Relaxed point defects in MgCd4Te5 (P3m1)

Each is one defect in a periodic cell, named by the atoms that it adds and removes. Nearby atoms may have rearranged, and its site needn't be the most stable one. Unless it was free, the lattice is the bulk crystal's, which may come from another functional.

In in place of one Cd atom (Cd31InMg8Te40, charge +1), relaxed in r2SCAN+rVV10:
80
Lattice="9.1933 0 0 4.5967 7.9617 0 0 0 37.6107" pbc="T T T"
Mg 4.578 0.037 0.102
Mg 9.174 0.036 0.102
Mg 6.875 4.017 0.102
Mg 11.473 4.017 0.101
Te 2.316 3.952 2.885
Te 6.913 3.953 2.885
Te 4.615 7.933 2.886
Te 9.211 7.933 2.885
Cd 4.628 2.603 3.855
Cd 9.225 2.603 3.855
Cd 6.927 6.584 3.855
Cd 11.523 6.584 3.855
Te 4.577 2.686 6.689
Te 9.174 2.686 6.689
Te 6.876 6.667 6.689
Te 11.472 6.667 6.689
Mg 4.58 0.03 7.535
Mg 9.176 0.029 7.536
Mg 6.878 4.01 7.535
Mg 11.475 4.01 7.535
Te 2.317 3.95 10.347
Te 6.912 3.951 10.347
Te 4.616 7.931 10.348
Te 9.211 7.933 10.347
Cd 4.628 2.603 11.281
Cd 9.224 2.604 11.273
Cd 6.928 6.583 11.278
Cd 11.522 6.584 11.273
Te 4.58 2.68 14.138
Te 9.174 2.691 14.129
Te 6.88 6.662 14.135
Te 11.471 6.662 14.13
Cd 4.567 0.047 15.047
Cd 9.161 0.054 15.011
Cd 6.864 4.03 15.047
Cd 11.463 4.03 15.039
Te 2.319 3.947 17.91
Te 6.92 3.945 17.918
Te 4.616 7.932 17.888
Te 9.218 7.923 17.919
Cd 4.63 2.598 18.81
Cd 9.232 2.591 18.799
Cd 6.916 6.588 18.79
Cd 11.54 6.583 18.798
Te 4.573 2.682 21.659
Te 9.172 2.678 21.699
Te 6.857 6.672 21.694
Te 11.473 6.661 21.697
In 9.157 0.045 22.664
Cd 4.55 0.101 22.701
Cd 6.807 4.019 22.697
Cd 11.5 4.007 22.7
Te 2.327 3.943 25.488
Te 6.901 3.934 25.485
Te 4.609 7.928 25.461
Te 9.207 7.94 25.489
Cd 4.627 2.595 26.507
Cd 9.228 2.628 26.467
Cd 6.962 6.55 26.472
Cd 11.487 6.562 26.478
Te 4.57 2.696 29.29
Te 9.166 2.689 29.259
Te 6.862 6.68 29.26
Te 11.471 6.679 29.266
Cd 4.552 0.062 30.254
Cd 9.152 0.069 30.266
Cd 11.444 4.047 30.254
Cd 6.857 4.05 30.254
Te 2.318 3.948 33.053
Te 6.918 3.951 33.053
Te 4.616 7.932 33.06
Te 9.213 7.926 33.052
Cd 4.634 2.598 34.026
Cd 9.229 2.602 34.033
Cd 6.931 6.58 34.032
Cd 11.526 6.577 34.03
Te 4.575 2.694 36.834
Te 9.172 2.694 36.838
Te 6.873 6.675 36.837
Te 11.47 6.675 36.836

In in place of one Cd atom (Cd31InMg8Te40, charge -1), relaxed in r2SCAN+rVV10:
80
Lattice="9.1933 0 0 4.5967 7.9617 0 0 0 37.6107" pbc="T T T"
Mg 2.326 3.82 0.09
Mg 6.914 3.819 0.073
Mg 4.594 7.754 0.141
Te 9.194 7.799 2.816
Te 2.347 3.835 2.916
Te 6.891 3.824 2.9
Te 4.598 7.761 2.954
Cd 4.631 2.444 3.842
Cd 9.23 2.473 3.752
Cd 6.941 6.449 3.841
Cd 11.467 6.464 3.849
Te 9.182 2.606 6.643
Te 4.587 2.592 6.696
Te 6.888 6.581 6.694
Te 11.47 6.582 6.7
Mg 2.28 3.919 7.516
Mg 6.897 3.921 7.522
Mg 4.586 7.922 7.504
Mg 9.18 7.906 7.55
Te 2.319 3.922 10.331
Te 6.921 3.925 10.337
Te 4.619 7.909 10.323
Te 9.217 7.904 10.356
Cd 4.634 2.583 11.291
Cd 9.232 2.575 11.295
Cd 6.924 6.559 11.292
Cd 11.537 6.555 11.29
Te 4.583 2.684 14.126
Te 9.18 2.677 14.127
Te 6.879 6.66 14.127
Te 11.48 6.66 14.125
Cd 9.164 0.049 15.092
Cd 4.568 0.052 15.077
Cd 6.868 4.031 15.087
Cd 11.461 4.03 15.087
Te 2.333 3.952 17.91
Te 6.926 3.954 17.912
Te 4.631 7.94 17.915
Te 9.228 7.934 17.903
Cd 4.646 2.6 18.888
Cd 9.241 2.61 18.887
Cd 6.946 6.587 18.884
Cd 11.541 6.584 18.878
Te 4.576 2.716 21.701
Te 9.172 2.736 21.696
Te 6.872 6.706 21.695
Te 11.475 6.702 21.689
Cd 4.563 0.084 22.684
Cd 9.153 0.105 22.672
Cd 6.853 4.08 22.69
Cd 11.459 4.079 22.689
Te 9.202 0.036 25.474
Te 2.317 4.006 25.49
Te 6.901 4.009 25.49
Te 9.217 7.945 25.485
Cd 4.627 2.616 26.455
Cd 9.223 2.659 26.488
Cd 6.906 6.644 26.482
Cd 11.547 6.628 26.515
Te 4.518 2.764 29.238
Te 9.118 2.815 29.264
Te 6.815 6.833 29.271
Te 11.503 6.802 29.311
Cd 6.773 4.185 30.194
Cd 4.548 0.148 30.278
Cd 11.414 4.152 30.256
Cd 9.144 0.228 30.445
Te 2.307 3.876 33.038
Te 6.775 4.062 32.975
Te 9.227 7.8 33.06
Te 9.203 0.65 33.2
Cd 11.924 6.59 33.75
Cd 6.601 6.76 33.785
Cd 4.636 2.521 33.885
In 9.157 4.641 34.831
Te 4.615 2.515 36.775
Te 6.854 6.483 36.755
Te 11.538 6.466 36.757
Te 9.22 2.439 37.047
Mg 9.203 7.793 37.558

In in place of one Cd atom (Cd71InMg18Te90, atomic moments summing to 0.6 μB), relaxed in r2SCAN+rVV10:
180
Lattice="13.79 0 0 6.895 11.9425 0 0 0 37.6107" pbc="T T T"
Mg 0.007 0.001 0.088
Mg 2.305 3.978 0.087
Mg 6.901 3.978 0.106
Mg 11.5 3.977 0.087
Mg 4.604 7.963 0.095
Mg 9.197 7.962 0.093
Mg 13.796 7.959 0.105
Mg 11.498 11.937 0.093
Mg 16.096 11.938 0.089
Te 2.295 3.961 2.873
Te 6.891 3.96 2.891
Te 11.486 3.957 2.874
Te 4.59 7.942 2.881
Te 9.186 7.942 2.879
Te 13.782 7.939 2.89
Te 6.887 11.926 2.873
Te 11.485 11.918 2.879
Te 16.078 11.919 2.875
Cd 4.584 2.627 3.853
Cd 9.187 2.626 3.853
Cd 13.782 2.632 3.852
Cd 6.883 6.614 3.859
Cd 11.476 6.605 3.854
Cd 16.078 6.608 3.855
Cd 9.177 10.594 3.852
Cd 13.777 10.592 3.861
Cd 18.373 10.595 3.851
Te 4.609 2.632 6.677
Te 9.21 2.632 6.677
Te 13.804 2.626 6.677
Te 6.91 6.614 6.684
Te 11.504 6.608 6.678
Te 16.102 6.607 6.68
Te 9.206 10.593 6.677
Te 13.804 10.595 6.687
Te 18.401 10.594 6.676
Mg 2.309 3.953 7.545
Mg 6.909 3.956 7.534
Mg 11.508 3.955 7.541
Mg 4.608 7.938 7.539
Mg 9.209 7.94 7.541
Mg 13.802 7.935 7.536
Mg 6.907 11.917 7.544
Mg 11.501 11.921 7.541
Mg 16.104 11.921 7.542
Te 2.29 3.931 10.334
Te 6.894 3.93 10.32
Te 11.499 3.93 10.33
Te 4.585 7.913 10.327
Te 9.192 7.913 10.328
Te 13.784 7.913 10.323
Te 6.89 11.887 10.333
Te 11.481 11.899 10.328
Te 16.087 11.9 10.329
Cd 4.59 2.608 11.299
Cd 9.19 2.61 11.297
Cd 13.784 2.592 11.31
Cd 6.884 6.58 11.283
Cd 11.484 6.58 11.301
Cd 16.073 6.581 11.301
Cd 9.184 10.561 11.306
Cd 13.778 10.566 11.28
Cd 18.375 10.56 11.304
Te 4.614 2.614 14.12
Te 9.202 2.614 14.119
Te 13.802 2.587 14.134
Te 6.907 6.58 14.107
Te 11.511 6.56 14.124
Te 16.092 6.571 14.122
Te 9.212 10.559 14.127
Te 13.8 10.556 14.104
Te 18.39 10.558 14.128
Cd 2.312 3.922 15.089
Cd 6.914 3.941 15.087
Cd 11.513 3.915 15.097
Cd 4.608 7.899 15.061
Cd 9.216 7.897 15.057
Cd 13.803 7.912 15.072
Cd 6.909 11.876 15.081
Cd 11.52 11.905 15.056
Cd 16.09 11.904 15.055
Te 2.288 3.874 17.913
Te 6.893 3.891 17.912
Te 11.501 3.873 17.919
Te 4.591 7.83 17.883
Te 9.197 7.831 17.884
Te 13.786 7.879 17.899
Te 6.887 11.814 17.91
Te 11.501 11.867 17.882
Te 16.066 11.87 17.879
Cd 9.22 10.487 18.796
Cd 18.336 10.488 18.792
Cd 13.788 2.521 18.864
Cd 4.588 2.56 18.869
Cd 9.187 2.562 18.873
Cd 6.889 6.536 18.878
Cd 11.5 6.53 18.87
Cd 16.067 6.532 18.861
Cd 13.782 10.528 18.863
Te 9.349 10.519 21.618
Te 18.235 10.482 21.612
Te 13.815 2.522 21.699
Te 4.628 2.618 21.696
Te 9.193 2.603 21.7
Te 11.519 6.523 21.695
Te 16.062 6.524 21.686
Te 6.905 6.62 21.704
Te 13.793 10.533 21.687
Cd 4.553 7.865 22.649
Cd 9.253 7.899 22.643
Cd 2.304 3.884 22.665
Cd 11.531 3.871 22.661
Cd 6.92 3.974 22.661
Cd 13.797 7.893 22.662
In 6.889 11.704 22.688
Cd 11.561 11.922 22.665
Cd 16.049 11.901 22.661
Te 2.292 3.967 25.489
Te 6.882 3.955 25.49
Te 11.481 3.956 25.486
Te 9.179 7.95 25.471
Te 13.779 7.939 25.489
Te 4.595 7.953 25.475
Te 11.475 11.922 25.484
Te 16.077 11.919 25.484
Te 13.782 0.02 25.632
Cd 9.179 2.626 26.446
Cd 6.882 6.608 26.436
Cd 11.466 6.613 26.432
Cd 16.087 6.625 26.437
Cd 13.77 10.595 26.438
Cd 4.576 2.628 26.455
Cd 13.781 2.694 26.515
Cd 9.189 10.582 26.479
Cd 18.358 10.591 26.477
Te 4.595 2.664 29.278
Te 9.194 2.666 29.27
Te 13.793 2.692 29.327
Te 11.489 6.648 29.26
Te 6.893 6.652 29.264
Te 16.089 6.653 29.263
Te 9.2 10.617 29.297
Te 13.788 10.627 29.266
Te 18.37 10.625 29.295
Cd 4.607 0.016 30.241
Cd 9.182 0.022 30.242
Cd 13.791 0.018 30.207
Cd 2.319 4.018 30.249
Cd 6.9 4.003 30.215
Cd 11.48 4.014 30.247
Cd 9.198 7.965 30.243
Cd 13.792 7.978 30.221
Cd 18.39 7.972 30.239
Te 6.886 3.979 33.043
Te 13.779 7.952 33.046
Te 20.673 11.934 33.042
Te 2.298 3.976 33.069
Te 11.475 3.975 33.068
Te 9.182 7.95 33.063
Te 18.379 7.952 33.061
Te 11.48 11.934 33.062
Te 16.071 11.935 33.063
Cd 4.595 2.644 34.023
Cd 9.17 2.644 34.024
Cd 13.778 2.639 34.007
Cd 6.88 6.619 34.026
Cd 11.48 6.626 34.026
Cd 16.072 6.629 34.025
Cd 9.171 10.606 34.013
Cd 13.771 10.595 34.02
Cd 18.374 10.608 34.012
Te 4.607 2.65 36.849
Te 9.198 2.653 36.849
Te 13.798 2.651 36.836
Te 9.198 10.615 36.841
Te 13.798 10.609 36.846
Te 18.397 10.616 36.84
Te 6.901 6.63 36.85
Te 11.5 6.635 36.851
Te 16.095 6.636 36.851
